Relaxed surfaces of LaCoGe (P4/nmm)

Miller indices refer to the conventional cell with roughly a = 4.2 Å, c = 7.0 Å. A slab's termination, or an adsorbate's site, needn't be the most stable one. Unless it was free, the lattice is the bulk crystal's, which may come from another functional.

A (001) slab (16 Co, 16 Ge and 16 La atoms), relaxed in r2SCAN:
48
Lattice="6.1143 0 0 0 12.2011 0 0 0 26.6149" pbc="T T F"
La 1.529 3.048 7.862
La 4.586 6.097 7.901
La 1.529 9.149 7.862
La 4.586 12.197 7.901
Ge 4.586 3.048 8.67
Ge 1.529 6.099 8.69
Ge 4.586 9.148 8.67
Ge 1.529 12.199 8.69
Co 0.001 1.571 9.9
Co 3.056 1.571 9.9
Co 0.001 4.526 9.901
Co 3.056 4.526 9.901
Co 0.001 7.671 9.9
Co 3.056 7.671 9.9
Co 0.001 10.627 9.901
Co 3.056 10.627 9.901
Ge 4.586 -0.001 11.122
Ge 4.586 6.1 11.122
Ge 1.529 3.048 11.15
Ge 1.529 9.149 11.15
La 1.529 -0.001 11.965
La 4.586 3.05 11.996
La 1.529 6.099 11.965
La 4.586 9.151 11.996
La 4.586 6.095 14.619
La 4.586 12.196 14.619
La 1.529 3.046 14.65
La 1.529 9.147 14.65
Ge 4.586 3.046 15.493
Ge 1.529 6.097 15.464
Ge 4.586 9.146 15.493
Ge 1.529 12.198 15.464
Co 0.001 1.475 16.715
Co 3.056 1.475 16.715
Co 0.001 4.619 16.714
Co 3.056 4.619 16.714
Co 0.001 7.575 16.715
Co 3.056 7.575 16.715
Co 0.001 10.72 16.714
Co 3.056 10.72 16.714
Ge 1.529 3.047 17.924
Ge 4.586 6.098 17.944
Ge 1.529 9.148 17.924
Ge 4.586 12.199 17.944
La 4.586 3.049 18.714
La 4.586 9.15 18.714
La 1.529 6.098 18.753
La 1.529 12.198 18.753
